Relaxed point defects in BP (F-43m)

Each is one defect in a periodic cell, named by the atoms that it adds and removes. Nearby atoms may have rearranged, and its site needn't be the most stable one. Unless it was free, the lattice is the bulk crystal's, which may come from another functional.

Si in place of one P atom (B64P63Si, charge -1), relaxed in r2SCAN:
128
Lattice="-9.074 0 9.074 0 9.074 9.074 -9.074 9.074 0" pbc="T T T"
B -0.024 2.291 2.294
B -9.074 6.809 2.269
B -6.782 9.049 2.293
B -11.337 9.072 2.269
P -3.404 3.403 3.402
P -5.673 5.673 3.401
P -7.927 7.942 3.403
P -10.21 10.223 3.405
B -9.073 4.536 4.538
B -4.538 4.535 4.535
B -6.811 6.801 4.54
B -13.61 9.072 4.538
B -9.074 9.072 4.531
B -11.347 11.336 4.541
P -5.672 3.404 5.67
P -7.936 5.672 5.672
P -3.403 5.673 5.671
P -10.207 7.942 5.67
P -5.674 7.943 5.672
P -12.478 10.213 5.673
P -7.94 10.21 5.665
P -10.207 12.477 5.672
B -9.072 2.266 6.813
B -11.341 4.534 6.806
B -6.81 4.539 6.802
B -13.612 6.804 6.806
B -9.074 6.801 6.804
B -4.538 6.806 6.805
B -15.88 9.073 6.812
B -11.344 9.071 6.804
B -6.808 9.075 6.805
B -13.607 11.337 6.802
B -9.071 11.338 6.805
B -4.535 11.341 6.804
B -11.341 13.609 6.806
B -6.805 13.611 6.804
P -7.926 3.405 7.941
P -10.206 5.67 7.943
P -5.673 5.675 7.941
P -12.479 7.942 7.942
P -7.94 7.94 7.939
P -3.404 7.943 7.942
P -14.744 10.223 7.939
P -10.209 10.209 7.939
P -5.671 10.21 7.939
P -12.475 12.478 7.941
P -7.94 12.479 7.939
P -10.207 14.746 7.942
B -6.779 2.292 9.049
B -0.025 9.046 9.05
B -11.336 2.266 9.075
B -13.609 4.537 9.073
B -9.073 4.528 9.075
B -15.879 6.81 9.074
B -11.344 6.801 9.073
B -6.808 6.804 9.076
B -13.616 9.073 9.074
B -9.074 9.072 9.073
B -4.537 9.075 9.077
B -11.342 11.338 9.076
B -6.805 11.341 9.073
B -13.606 13.614 9.078
B -9.071 13.609 9.076
B -11.346 15.874 9.078
P -10.208 3.404 10.224
P -12.477 5.673 10.213
P -7.94 5.666 10.209
P -14.746 7.942 10.222
P -10.209 7.94 10.208
P -5.671 7.94 10.209
Si -17.015 10.213 10.207
P -12.483 10.21 10.209
P -7.94 10.209 10.208
P -3.397 10.209 10.21
P -14.744 12.48 10.195
P -10.209 12.478 10.208
P -5.671 12.479 10.208
P -12.477 14.747 10.206
P -7.94 14.753 10.209
P -10.21 17.014 10.196
B -11.347 4.539 11.338
B -13.608 6.801 11.337
B -9.071 6.804 11.34
B -11.342 9.074 11.339
B -6.805 9.072 11.342
B -13.617 11.341 11.342
B -9.073 11.34 11.341
B -4.537 11.339 11.34
B -15.88 13.603 11.343
B -11.343 13.61 11.342
B -6.808 13.609 11.34
B -13.61 15.876 11.343
P -10.207 5.674 12.476
P -12.477 7.944 12.475
P -7.94 7.941 12.477
P -14.745 10.196 12.477
P -10.209 10.21 12.477
P -5.67 10.209 12.477
P -17.028 12.479 12.478
P -12.479 12.476 12.476
P -7.94 12.478 12.478
P -14.747 14.745 12.476
P -10.207 14.748 12.477
P -12.475 17.016 12.477
B -11.341 6.806 13.609
B -13.607 9.078 13.615
B -9.071 9.075 13.61
B -15.88 11.341 13.604
B -11.343 11.341 13.612
B -6.807 11.338 13.611
B -18.143 13.614 13.615
B -13.611 13.609 13.611
B -15.879 15.877 13.612
B -11.342 15.877 13.611
P -10.207 7.943 14.745
P -12.476 10.206 14.746
P -14.747 12.476 14.744
P -10.206 12.476 14.749
P -17.018 14.748 14.746
P -12.477 14.747 14.748
P -14.748 17.017 14.748
P -7.94 10.21 14.751
B -11.346 9.078 15.876
B -18.143 15.875 15.876
P -10.208 10.196 17.015
P -12.474 12.476 17.016
P -14.747 14.749 17.016
P -17.027 17.015 17.014

Si in place of one P atom (B64P63Si, charge +1), relaxed in r2SCAN:
128
Lattice="-9.074 0 9.074 0 9.074 9.074 -9.074 9.074 0" pbc="T T T"
B -2.263 0.005 2.257
B -9.07 6.812 2.259
B -6.779 9.055 2.286
P -3.403 3.399 3.393
P -5.671 5.666 3.395
P -7.926 7.931 3.397
P -10.202 10.205 3.39
B -2.27 2.276 4.531
B -4.538 4.54 4.531
B -6.807 6.804 4.533
B -9.069 9.078 4.523
P -5.675 3.397 5.665
P -7.941 5.67 5.663
P -3.403 5.667 5.663
P -10.206 7.938 5.66
P -5.67 7.935 5.664
P -12.476 10.198 5.663
P -7.939 10.205 5.661
P -10.208 12.473 5.665
B -4.535 2.274 6.796
B -6.809 4.549 6.792
B -2.269 4.543 6.801
B -9.075 6.809 6.797
B -4.535 6.811 6.801
B -11.342 9.075 6.799
B -6.805 9.077 6.797
B -9.073 11.344 6.798
P -7.934 3.401 7.932
P -10.209 5.668 7.932
P -5.674 5.668 7.933
P -12.48 7.936 7.934
P -7.94 7.938 7.93
P -3.401 7.939 7.933
P -14.751 10.204 7.939
P -10.208 10.205 7.931
P -5.672 10.206 7.93
P -12.478 12.47 7.936
P -7.939 12.472 7.931
P -10.206 14.741 7.933
B -6.779 2.317 9.038
B -0.025 9.056 9.039
B -11.339 2.272 9.067
B -9.075 4.543 9.067
B -4.531 4.549 9.069
B -15.88 6.812 9.069
B -11.344 6.809 9.066
B -6.807 6.812 9.067
B -2.271 6.805 9.071
B -13.616 9.076 9.071
B -9.075 9.076 9.067
B -4.537 9.079 9.067
B -11.342 11.342 9.068
B -6.804 11.345 9.067
B -9.072 13.611 9.068
P -10.21 3.402 10.209
P -12.477 5.669 10.2
P -7.941 5.668 10.2
P -14.743 7.93 10.213
P -10.21 7.937 10.201
P -5.672 7.939 10.2
Si -17.013 10.191 10.203
P -12.48 10.204 10.201
P -7.94 10.206 10.199
P -3.4 10.206 10.199
P -14.746 12.473 10.195
P -10.207 12.472 10.201
P -5.67 12.474 10.201
P -12.478 14.742 10.203
P -7.939 14.742 10.2
P -10.208 17.006 10.19
B -6.807 4.543 11.334
B -11.35 4.55 11.333
B -13.607 6.804 11.333
B -9.075 6.81 11.335
B -4.537 6.81 11.335
B -11.344 9.077 11.335
B -6.806 9.078 11.336
B -13.615 11.343 11.334
B -9.073 11.344 11.337
B -4.536 11.344 11.334
B -11.341 13.612 11.336
B -6.805 13.613 11.335
B -9.101 2.318 11.361
P -10.21 5.669 12.47
P -12.478 7.936 12.47
P -7.941 7.937 12.469
P -14.744 10.192 12.471
P -10.21 10.205 12.469
P -5.671 10.207 12.468
P -17.022 12.475 12.471
P -12.48 12.471 12.467
P -7.939 12.474 12.469
P -14.747 14.741 12.468
P -10.206 14.743 12.467
P -12.475 17.012 12.466
B -9.073 4.549 13.61
B -11.342 6.814 13.606
B -6.805 6.81 13.604
B -13.607 9.083 13.608
B -9.073 9.079 13.604
B -4.537 9.077 13.603
B -15.881 11.343 13.599
B -11.343 11.346 13.604
B -6.807 11.343 13.603
B -13.612 13.613 13.602
B -9.073 13.614 13.603
B -11.34 15.884 13.601
P -10.207 7.939 14.739
P -12.479 10.205 14.737
P -7.941 10.205 14.741
P -14.748 12.471 14.734
P -10.208 12.474 14.739
P -17.012 14.741 14.737
P -12.477 14.742 14.734
P -14.746 17.01 14.739
B -9.069 6.805 15.868
B -11.347 9.086 15.867
B -6.808 9.077 15.876
B -13.611 11.347 15.872
B -9.074 11.345 15.875
B -15.878 13.613 15.873
B -11.344 13.614 15.871
B -13.611 15.882 15.872
P -10.21 10.195 17.005
P -12.475 12.473 17.007
P -14.746 14.743 17.007
P -17.025 17.004 17.005
B -13.611 13.614 18.141

Si in place of one P atom (B64P63Si, atomic moments summing to 0.7 μB), relaxed in r2SCAN:
128
Lattice="-9.074 0 9.074 0 9.074 9.074 -9.074 9.074 0" pbc="T T T"
B -2.265 0.002 2.263
B -0.026 2.307 2.29
B -9.071 6.809 2.264
B -6.78 9.052 2.29
P -3.402 3.401 3.397
P -5.672 5.669 3.399
P -7.927 7.936 3.4
P -10.204 10.211 3.396
B -2.271 2.269 4.535
B -9.073 4.539 4.534
B -4.536 4.539 4.533
B -6.81 6.802 4.536
B -9.072 9.074 4.529
P -5.672 3.403 5.669
P -7.936 5.67 5.669
P -3.402 5.67 5.67
P -10.207 7.939 5.667
P -5.673 7.941 5.666
P -12.478 10.206 5.669
P -7.94 10.207 5.665
P -10.205 12.473 5.666
B -6.807 0.001 6.805
B -9.072 2.268 6.805
B -4.535 2.27 6.801
B -6.809 4.544 6.798
B -2.266 4.537 6.802
B -9.073 6.806 6.8
B -4.538 6.81 6.802
B -11.342 9.075 6.801
B -6.807 9.075 6.801
B -9.073 11.341 6.802
P -7.932 3.402 7.937
P -10.208 5.671 7.936
P -5.671 5.669 7.938
P -12.477 7.939 7.937
P -7.939 7.938 7.937
P -3.402 7.938 7.938
P -14.748 10.21 7.94
P -10.21 10.208 7.937
P -5.67 10.206 7.937
P -12.477 12.477 7.939
P -7.941 12.476 7.937
P -10.209 14.744 7.938
B -6.78 2.306 9.044
B -0.024 9.053 9.045
B -11.339 2.27 9.071
B -13.61 4.538 9.071
B -9.076 4.537 9.07
B -4.534 4.543 9.077
B -15.878 6.81 9.071
B -11.344 6.806 9.071
B -6.806 6.806 9.072
B -13.615 9.073 9.073
B -9.073 9.075 9.069
B -4.536 9.075 9.072
B -11.344 11.342 9.072
B -6.806 11.342 9.069
B -9.073 13.612 9.072
B -11.342 15.88 9.077
P -10.21 3.403 10.215
P -12.477 5.671 10.208
P -7.942 5.667 10.205
P -14.744 7.935 10.217
P -10.208 7.94 10.204
P -5.67 7.938 10.205
Si -17.014 10.196 10.202
P -12.48 10.206 10.205
P -7.94 10.207 10.206
P -3.4 10.209 10.205
P -14.748 12.474 10.196
P -10.21 12.477 10.205
P -5.671 12.475 10.204
P -12.477 14.745 10.2
P -7.938 14.745 10.205
P -10.206 17.011 10.195
B -11.348 4.546 11.335
B -6.808 4.537 11.339
B -13.608 6.803 11.335
B -9.073 6.809 11.338
B -4.535 6.805 11.339
B -11.341 9.076 11.338
B -6.804 9.074 11.338
B -13.615 11.341 11.338
B -9.074 11.344 11.338
B -4.538 11.342 11.338
B -11.344 13.613 11.339
B -6.806 13.609 11.338
P -10.207 5.671 12.473
P -12.477 7.94 12.473
P -7.939 7.94 12.475
P -14.746 10.194 12.474
P -10.208 10.208 12.474
P -5.671 10.207 12.475
P -17.024 12.475 12.474
P -12.48 12.474 12.472
P -7.94 12.476 12.475
P -14.748 14.743 12.472
P -10.207 14.745 12.472
P -12.475 17.013 12.472
B -9.069 4.546 13.612
B -11.343 6.809 13.607
B -6.806 6.805 13.608
B -13.606 9.082 13.61
B -9.073 9.076 13.608
B -4.536 9.074 13.608
B -15.88 11.342 13.603
B -11.344 11.343 13.608
B -6.805 11.343 13.608
B -13.612 13.611 13.606
B -11.342 15.88 13.607
P -10.208 7.939 14.743
P -12.476 10.203 14.743
P -7.939 10.208 14.744
P -14.747 12.474 14.74
P -10.208 12.474 14.744
P -17.018 14.747 14.744
P -12.478 14.743 14.742
P -14.747 17.013 14.744
B -9.07 6.805 15.875
B -11.345 9.081 15.873
B -13.61 11.342 15.874
B -15.881 13.612 15.874
B -11.342 13.611 15.876
B -13.612 15.88 15.876
P -10.209 10.197 17.01
P -12.476 12.474 17.01
P -14.746 14.743 17.011
P -17.024 17.009 17.01

Fe in place of one B atom (B26FeP27, charge +1, atomic moments summing to 1.8 μB), loosely relaxed in r2SCAN:
54
Lattice="-6.8055 0 6.8055 0 6.8055 6.8055 -6.8055 6.8055 0" pbc="T T T"
B -2.312 2.309 0.012
B -4.492 4.498 0.012
B -2.297 0.017 2.28
B -4.544 2.266 2.283
B -0.019 2.282 2.271
B -6.786 4.526 2.271
B -2.261 4.541 2.284
P -3.403 3.404 3.401
P -5.672 5.681 3.398
P -7.938 7.932 3.398
B -6.797 2.292 4.529
B -9.072 4.537 4.541
B -4.539 4.544 4.533
B -11.327 6.807 4.534
B -6.805 6.807 4.538
B -2.282 6.807 4.534
B -9.07 9.069 4.533
B -4.538 9.076 4.541
B -6.812 11.321 4.529
P -5.674 3.42 5.666
P -7.938 5.672 5.667
P -3.416 5.683 5.664
P -10.193 7.931 5.664
P -5.672 7.941 5.667
P -7.936 10.193 5.666
B -4.517 2.286 6.769
B -6.807 4.543 6.811
B -2.288 4.523 6.769
B -9.066 6.804 6.811
B -4.543 6.809 6.811
B -6.802 9.07 6.811
P -7.948 3.415 7.932
P -10.191 5.664 7.936
P -5.674 5.675 7.939
P -7.936 7.938 7.939
P -3.419 7.949 7.935
P -5.662 10.199 7.932
P -12.367 8.035 8.032
P -10.207 10.209 7.952
P -8.049 12.384 8.032
B -4.543 4.54 9.078
B -11.313 6.791 9.085
B -6.805 6.807 9.083
B -9.066 9.073 9.078
P -7.935 5.679 10.217
P -10.203 7.948 10.211
P -5.675 7.934 10.217
P -12.478 10.203 10.203
P -7.937 10.215 10.203
P -10.212 12.471 10.211
P -8.064 8.082 12.414
P -12.351 12.337 12.415
P -10.207 10.209 12.474
Fe -6.805 6.807 13.594

Fe in place of one B atom (B26FeP27, charge -2, atomic moments summing to 0.7 μB), loosely relaxed in r2SCAN:
54
Lattice="-6.8055 0 6.8055 0 6.8055 6.8055 -6.8055 6.8055 0" pbc="T T T"
B -4.497 4.504 0.006
B -4.541 2.264 2.287
B -6.815 4.561 2.281
B -9.049 6.797 2.279
B -4.55 6.827 2.279
B -6.786 9.063 2.28
P -3.398 3.409 3.416
P -5.666 5.679 3.407
P -7.934 7.945 3.408
B -6.828 2.309 4.533
B -11.306 6.784 4.533
B -9.073 4.539 4.551
B -4.535 4.547 4.563
B -6.801 6.81 4.556
B -9.066 9.076 4.563
P -5.673 3.401 5.679
P -7.938 5.675 5.68
P -3.389 5.686 5.68
P -10.212 7.938 5.68
P -5.663 7.947 5.678
P -7.927 10.221 5.679
B -9.103 2.313 6.812
B -6.803 4.541 6.826
B -9.073 6.809 6.827
B -4.529 6.815 6.827
B -11.354 9.065 6.826
B -6.797 9.083 6.826
B -9.054 11.362 6.825
P -10.204 10.213 7.935
P -7.936 3.398 7.951
P -10.218 5.675 7.95
P -5.664 5.676 7.956
P -12.515 7.909 7.951
P -7.937 7.948 7.955
P -3.383 7.948 7.95
P -5.665 10.227 7.952
P -7.894 12.517 7.95
B -9.06 4.553 9.093
B -6.8 6.812 9.103
B -9.074 9.086 9.092
B -11.332 11.342 9.092
P -7.931 5.681 10.241
P -10.22 7.938 10.2
P -5.67 7.942 10.241
P -12.48 10.197 10.199
P -7.926 10.232 10.199
P -10.187 12.491 10.199
B -9.1 6.839 11.338
B -13.579 11.313 11.338
B -11.333 9.085 11.357
P -8.069 8.091 12.419
P -12.337 12.337 12.419
P -10.202 10.215 12.5
Fe -6.801 6.811 13.394

Fe in place of one B atom (B26FeP27, atomic moments summing to 2.5 μB), loosely relaxed in r2SCAN:
54
Lattice="-6.8055 0 6.8055 0 6.8055 6.8055 -6.8055 6.8055 0" pbc="T T T"
B -2.29 0.012 2.3
B -4.538 2.27 2.269
B -0.013 2.28 2.292
B -6.791 4.528 2.292
B -4.514 6.796 2.3
P -3.402 3.404 3.401
P -5.666 5.671 3.416
P -7.944 7.942 3.415
B -6.806 2.294 4.512
B -9.074 4.536 4.54
B -6.805 6.807 4.546
B -4.536 9.077 4.54
B -4.533 4.535 4.552
B -9.077 9.078 4.552
P -5.678 3.402 5.67
P -7.94 5.67 5.668
P -3.402 5.683 5.669
P -10.207 7.93 5.669
P -5.67 7.943 5.668
P -7.932 10.211 5.67
B -4.537 2.266 6.794
B -6.807 4.537 6.812
B -2.267 4.542 6.794
B -9.071 6.804 6.812
B -4.539 6.809 6.813
B -6.803 9.076 6.812
P -7.943 3.399 7.931
P -10.209 5.669 7.933
P -5.672 5.672 7.939
P -7.938 7.941 7.939
P -3.401 7.944 7.933
P -10.208 10.209 7.946
P -5.667 10.214 7.931
P -12.402 8.002 8.065
P -8.013 12.417 8.065
B -9.072 4.537 9.075
B -4.54 4.538 9.08
B -6.805 6.806 9.079
B -9.069 9.075 9.08
P -7.94 5.672 10.204
P -10.206 7.938 10.207
P -5.67 7.941 10.204
P -12.483 10.205 10.203
P -7.931 10.214 10.203
P -10.209 12.481 10.207
B -6.803 4.514 11.318
B -9.097 6.811 11.317
B -11.318 13.608 11.317
P -8.053 8.062 12.37
P -12.362 12.357 12.37
P -10.208 10.209 12.48
Fe -6.805 6.807 13.578
B -9.101 9.1 13.601
B -11.314 11.318 13.601

Fe in place of one B atom (B63FeP64, charge -1), loosely relaxed in r2SCAN:
128
Lattice="-9.074 0 9.074 0 9.074 9.074 -9.074 9.074 0" pbc="T T T"
B -2.26 4.509 2.254
B -9.079 6.817 2.262
B -9.048 11.337 2.298
B -6.71 9.061 2.361
P -3.401 3.391 3.398
P -5.671 5.668 3.4
P -7.93 7.937 3.408
P -10.202 10.204 3.401
B -4.537 4.527 4.533
B -6.807 6.795 4.543
B -9.069 9.068 4.537
B -11.336 11.333 4.536
B -6.799 11.342 4.543
P -5.674 3.391 5.668
P -7.941 5.659 5.672
P -3.402 5.668 5.666
P -10.206 7.937 5.668
P -5.671 7.938 5.668
P -12.477 10.207 5.668
P -7.939 10.208 5.67
P -10.207 12.479 5.67
B -2.362 9.066 6.707
B -6.815 4.509 6.811
B -9.074 6.795 6.804
B -4.545 6.794 6.803
B -11.341 9.069 6.802
B -6.807 9.068 6.803
B -13.609 11.333 6.808
B -9.073 11.341 6.804
B -4.547 11.34 6.796
B -11.338 13.612 6.807
P -7.953 3.363 7.946
P -10.206 5.66 7.937
P -5.677 5.659 7.936
P -12.475 7.937 7.938
P -7.94 7.935 7.937
P -3.411 7.939 7.924
P -14.744 10.203 7.942
P -10.208 10.208 7.937
P -5.676 10.208 7.936
P -12.475 12.479 7.937
P -7.942 12.483 7.937
P -10.206 14.76 7.936
B -2.304 11.34 9.045
Fe -9.069 0.264 9.067
B -9.074 4.512 9.07
B -15.881 6.815 9.065
B -11.34 6.795 9.07
B -6.808 6.794 9.071
B -2.265 6.818 9.071
B -13.607 9.067 9.074
B -9.074 9.069 9.071
B -4.541 9.067 9.065
B -15.849 11.336 9.094
B -11.34 11.342 9.072
B -6.808 11.342 9.069
B -13.602 13.614 9.076
B -9.074 13.618 9.069
P -10.197 3.363 10.193
P -12.472 5.66 10.203
P -7.942 5.659 10.203
P -14.737 7.937 10.214
P -10.208 7.935 10.204
P -5.672 7.937 10.202
P -12.474 10.209 10.205
P -7.94 10.208 10.205
P -3.406 10.204 10.199
P -14.729 12.486 10.207
P -10.206 12.484 10.202
P -5.675 12.479 10.204
P -12.472 14.757 10.196
P -7.943 14.761 10.202
P -10.191 17.031 10.186
P -16.838 10.211 10.382
B -13.604 6.794 11.337
B -9.074 6.794 11.337
B -4.534 6.805 11.337
B -11.341 9.069 11.337
B -6.807 9.068 11.337
B -2.264 9.074 11.335
B -13.601 11.342 11.346
B -9.075 11.343 11.336
B -4.54 11.335 11.332
B -15.875 13.607 11.343
B -11.338 13.621 11.334
B -6.811 13.615 11.333
P -10.208 5.658 12.467
P -12.478 7.938 12.472
P -7.943 7.937 12.471
P -14.704 10.208 12.514
P -10.208 10.208 12.469
P -5.673 10.207 12.471
P -17.011 12.487 12.491
P -12.471 12.488 12.468
P -7.941 12.481 12.47
P -14.745 14.751 12.473
P -10.201 14.757 12.467
P -12.475 17.019 12.471
B -11.342 6.795 13.597
B -6.807 6.805 13.609
B -13.61 9.075 13.607
B -9.079 9.067 13.604
B -4.537 9.07 13.606
B -11.348 11.341 13.597
B -6.812 11.335 13.602
B -18.142 13.615 13.617
B -13.611 13.613 13.606
B -9.081 13.615 13.598
B -11.342 15.879 13.604
P -10.22 7.938 14.732
P -12.518 10.209 14.7
P -7.946 10.206 14.736
P -14.749 12.487 14.747
P -10.213 12.488 14.723
P -12.477 14.749 14.741
P -17.02 14.756 14.746
P -14.747 17.018 14.742
B -9.1 11.338 15.84
B -9.071 6.817 15.876
B -6.808 9.075 15.876
B -15.883 13.62 15.88
B -11.347 13.608 15.871
B -13.612 15.88 15.876
P -10.384 10.219 16.835
P -12.495 12.488 17.006
P -14.75 14.757 17.016
P -17.028 17.028 17.023
B -13.621 13.615 18.137
